Relaxed structures: Fm-3m K2Te(111) on P63mc GaN(11-20)

2 cells of K2Te(111) on 2 of GaN(11-20), with [10-1] along [1-100]; the film is strained by +4.1% and −4.1% in the plane and +0.2% along its normal. The learned potential PET-MAD placed the film on the substrate, for up to three pairs of terminations. DFT then relaxed up to 6 Å on each side of the interface, with the rest of the substrate held and the rest of the film rigid, and the same atoms of each slab alone.

The interface (48 Ga, 16 K, 48 N and 8 Te atoms), relaxed in r2SCAN+rVV10:
120
Lattice="0 5.512 0 -10.3655 0 0 0 0 50.4" pbc="T T F"
N -7.115 0.934 7.141
N -1.933 0.934 7.141
N -9.708 4.575 7.141
N -4.525 4.575 7.141
Ga -5.309 0.725 7.369
Ga -0.126 0.725 7.369
Ga -7.901 4.783 7.367
Ga -2.718 4.783 7.367
N -9.723 1.835 8.728
N -4.54 1.835 8.728
Ga -7.774 1.857 8.689
Ga -2.591 1.857 8.689
N -7.133 3.675 8.727
Ga -5.184 3.653 8.689
N -1.95 3.675 8.727
Ga -0.002 3.653 8.689
N -7.143 0.927 10.317
Ga -5.188 0.911 10.345
N -1.96 0.927 10.317
Ga -0.005 0.911 10.345
N -9.734 4.583 10.317
Ga -7.779 4.6 10.345
N -4.551 4.583 10.317
Ga -2.597 4.6 10.345
N -9.727 1.837 11.912
Ga -7.774 1.837 11.912
N -4.544 1.837 11.912
Ga -2.592 1.837 11.912
N -7.135 3.675 11.912
Ga -5.183 3.675 11.912
N -1.953 3.675 11.912
Ga 0 3.675 11.912
N -7.135 0.919 13.503
Ga -5.183 0.919 13.503
N -1.953 0.919 13.503
Ga 0 0.919 13.503
N -9.727 4.593 13.503
Ga -7.774 4.593 13.503
N -4.544 4.593 13.503
Ga -2.592 4.593 13.503
N -9.727 1.837 15.094
Ga -7.774 1.837 15.094
N -4.544 1.837 15.094
Ga -2.592 1.837 15.094
N -7.135 3.675 15.094
Ga -5.183 3.675 15.094
N -1.953 3.675 15.094
Ga 0 3.675 15.094
N -7.135 0.919 16.685
Ga -5.183 0.919 16.685
N -1.953 0.919 16.685
Ga 0 0.919 16.685
N -9.727 4.593 16.685
Ga -7.774 4.593 16.685
N -4.544 4.593 16.685
Ga -2.592 4.593 16.685
N -9.727 1.837 18.276
Ga -7.774 1.837 18.276
N -4.544 1.837 18.276
Ga -2.592 1.837 18.276
N -7.135 3.675 18.276
Ga -5.183 3.675 18.276
N -1.953 3.675 18.276
Ga 0 3.675 18.276
Ga -10.354 0.927 19.872
N -7.143 0.932 19.896
Ga -5.195 0.916 19.865
N -1.945 0.911 19.856
N -9.722 4.604 19.851
Ga -7.771 4.6 19.871
N -4.54 4.595 19.854
Ga -2.589 4.592 19.858
Ga -2.594 1.828 21.424
Ga -5.194 3.65 21.401
Ga -10.363 3.678 21.411
N -1.953 3.666 21.434
N -9.726 1.845 21.459
N -4.553 1.808 21.465
Ga -7.772 1.854 21.521
N -7.138 3.698 21.459
N -1.933 0.882 23.023
N -9.706 4.626 23.013
N -4.531 4.553 23.02
Ga -5.221 0.845 23.072
Ga -10.337 0.931 23.092
Ga -7.757 4.628 23.103
Ga -2.59 4.584 23.058
N -7.158 0.959 23.167
Ga -5.329 3.367 24.29
Ga -0.119 3.514 24.32
Ga -2.711 1.966 24.38
N -4.519 1.737 24.644
N -1.935 3.634 24.587
N -7.084 3.715 24.618
N -9.746 1.856 24.661
Ga -7.871 1.995 24.82
K -5.301 5.288 26.653
K -0.591 2.103 27.163
Te -7.48 1.998 27.68
Te -2.249 4.951 28.231
K -9.169 4.796 29.081
K -4.08 2.213 29.199
K -7.371 2.096 31.54
K -2.188 4.853 31.54
Te -3.954 2.1 32.726
Te -9.136 4.856 32.726
K -0.542 2.099 33.91
K -5.725 4.855 33.91
K -3.916 2.096 36.246
K -9.098 4.853 36.246
Te -0.499 2.1 37.431
Te -5.681 4.856 37.431
K -7.453 2.099 38.615
K -2.27 4.855 38.615
K -0.442 2.104 40.937
K -5.625 4.86 40.937
Te -7.397 2.099 42.161
Te -2.214 4.856 42.161
K -3.978 2.101 43.277
K -9.161 4.857 43.277

The strained slab of Fm-3m K2Te(111) alone (16 K and 8 Te atoms), relaxed in r2SCAN+rVV10:
24
Lattice="0 5.512 0 -10.3655 0 0 0 0 30.24" pbc="T T F"
K -0.476 2.102 6.929
K -5.659 4.858 6.929
Te -7.416 2.102 8.035
Te -2.233 4.858 8.035
K -3.992 2.102 9.264
K -9.175 4.858 9.264
K -7.345 2.096 11.574
K -2.162 4.852 11.574
Te -3.928 2.1 12.759
Te -9.111 4.856 12.759
K -0.516 2.099 13.943
K -5.699 4.855 13.943
K -3.89 2.096 16.279
K -9.072 4.852 16.279
Te -0.473 2.1 17.465
Te -5.655 4.856 17.465
K -7.427 2.099 18.649
K -2.244 4.855 18.649
K -0.416 2.104 20.971
K -5.599 4.86 20.971
Te -7.371 2.099 22.194
Te -2.188 4.856 22.194
K -3.952 2.101 23.311
K -9.135 4.857 23.311
